Relaxed structures from a DFT study of N on O's site in amorphous In-Zn oxide (In:Zn = 1:3)

They can include metastable forms and reference structures, such as a clean host or a free molecule. Learned potentials proposed many of the starting structures, and made any amorphous part.

A periodic cell (In18NO80Zn54, charge -1), relaxed in HSE06:
153
Lattice="12.4634 0 0 0 12.4634 0 0 0 12.4634" pbc="T T T"
O 10.494 3.436 0.046
O 10.478 6.978 0.207
O 3.317 3.681 0.361
Zn 7.62 7.797 0.425
Zn 4.309 2.051 0.823
Zn 7.221 4.789 0.835
Zn 11.1 5.057 0.885
Zn 4.078 5.387 0.924
In 10.567 9.088 0.991
O 6.178 11.826 0.995
O 0.708 1.989 1.104
Zn 9.039 2.79 1.249
Zn 2.846 8.149 1.213
O 4.82 8.764 1.211
Zn 9.979 12.105 1.23
Zn 1.6 3.942 1.283
Zn 0.753 10.441 1.279
O 0.129 8.441 1.375
O 8.926 10.369 1.371
In 4.315 10.977 1.358
O 3.268 0.483 1.552
O 2.604 6.349 1.756
O 5.756 2.536 1.904
O 5.739 5.608 1.937
O 2.475 9.96 1.904
Zn 6.73 0.904 1.981
O 8.773 1.034 1.993
O 11.55 11.111 1.987
O 8.727 4.529 2.052
O 7.818 7.589 2.282
O 11.392 5.721 2.715
In 5.73 7.634 2.81
Zn 0.362 1.721 3.011
In 9.321 6.246 2.973
O 10.212 8.314 2.963
Zn 5.499 4.016 3.075
O 1.35 3.439 3.242
In 12.209 7.751 3.427
In 8.556 9.519 3.451
Zn 3.076 0.5 3.586
O 6.5 9.54 3.638
O 4.103 11.29 3.593
Zn 2.956 6.394 3.665
O 11.066 1.15 3.873
Zn 0.203 4.812 3.943
O 6.772 0.605 4.009
O 3.881 8.162 4.048
In 11.653 11.493 4.032
In 8.878 0.766 4.092
O 3.904 4.765 4.111
In 2.649 9.849 4.067
O 1.174 0.296 4.165
O 0.505 9.658 4.185
Zn 5.921 11.349 4.232
O 1.182 6.503 4.368
O 9.396 11.235 4.446
Zn 2.739 3.336 4.73
O 6.287 3.715 4.838
O 8.828 5.636 4.945
O 6.12 6.952 4.855
O 3.744 1.596 5.106
Zn 5.76 1.848 5.15
O 11.377 7.26 5.348
Zn 5.497 8.829 5.332
Zn 5.218 5.32 5.431
Zn 10.919 2.258 5.51
Zn 8.052 3.921 5.502
O 11.666 4.05 5.464
O 8.981 2.193 5.617
O 8.73 8.789 5.683
Zn 10.566 5.542 5.809
Zn 7.775 7.069 5.839
O 6.233 10.74 6.029
Zn 0.777 0.567 6.076
O 11.889 11.529 6.128
Zn 0.488 9.913 6.213
O 2.453 10.053 6.227
Zn 0.683 6.938 6.255
O 2.011 3.597 6.474
In 8.197 10.602 6.702
In 10.38 8.236 6.997
O 5.826 1.717 7.101
O 11.906 1.673 7.127
Zn 0.212 3.515 7.106
Zn 2.967 8.336 7.123
O 4.832 8.65 7.158
O 4.803 5.25 7.341
In 3.765 1.244 7.37
O 12.348 8.632 7.425
O 7.81 3.841 7.543
O 8.736 0.002 7.644
O 10.29 6.225 7.598
N 2.009 6.782 7.641
O 1.81 0.451 7.724
Zn 8.44 1.937 7.695
O 7.405 6.88 7.732
Zn 10.727 11.944 7.652
Zn 5.327 10.482 7.758
Zn 5.443 6.98 7.926
O 9.932 10.065 7.948
In 2.71 4.827 7.993
In 5.782 3.54 8.122
Zn 2.415 11.07 8.052
Zn 8.598 5.473 8.346
O 4.188 11.845 8.488
O 3.749 2.92 8.599
O 7.099 10.184 8.567
O 0.166 4.224 8.865
Zn 0.97 7.976 8.931
Zn 0.328 1.238 8.963
Zn 11.385 5.657 9.149
Zn 7.348 8.359 9.245
O 2.026 9.625 9.19
Zn 7.509 11.967 9.291
O 11.423 12.305 9.458
O 8.796 2.059 9.725
O 5.656 7.535 9.793
O 9.133 7.987 9.808
O 9.639 5.095 9.961
In 9.808 9.854 10.039
O 12.314 7.026 10.144
O 6.29 0.592 10.205
O 5.795 3.91 10.205
O 2.658 4.812 10.157
Zn 9.782 0.608 10.45
Zn 4.599 12.246 10.466
Zn 3.836 3.23 10.615
Zn 0.882 4.04 10.658
O 0.748 1.988 10.759
Zn 6.888 2.233 10.828
Zn 5.999 5.772 10.771
O 8.699 11.428 10.814
Zn 9.238 3.55 10.95
Zn 2.85 6.468 10.968
Zn 2.297 9.98 11.023
Zn 9.357 6.61 11.119
Zn 11.943 11.548 11.225
O 3.76 1.363 11.374
O 4.141 10.547 11.534
In 5.098 8.618 11.55
O 11.211 9.76 11.552
O 2.138 8.079 11.747
O 7.095 9.156 11.716
O 7.558 6.152 11.901
O 4.543 6.531 11.862
O 1.248 11.39 11.998
O 10.79 0.435 12.129
In 0.176 7.177 12.136
Zn 11.786 2.09 12.211
O 7.735 3.165 12.238
In 1.96 0.891 12.305
O 0.48 5.024 12.409
Zn 7.529 10.907 12.43
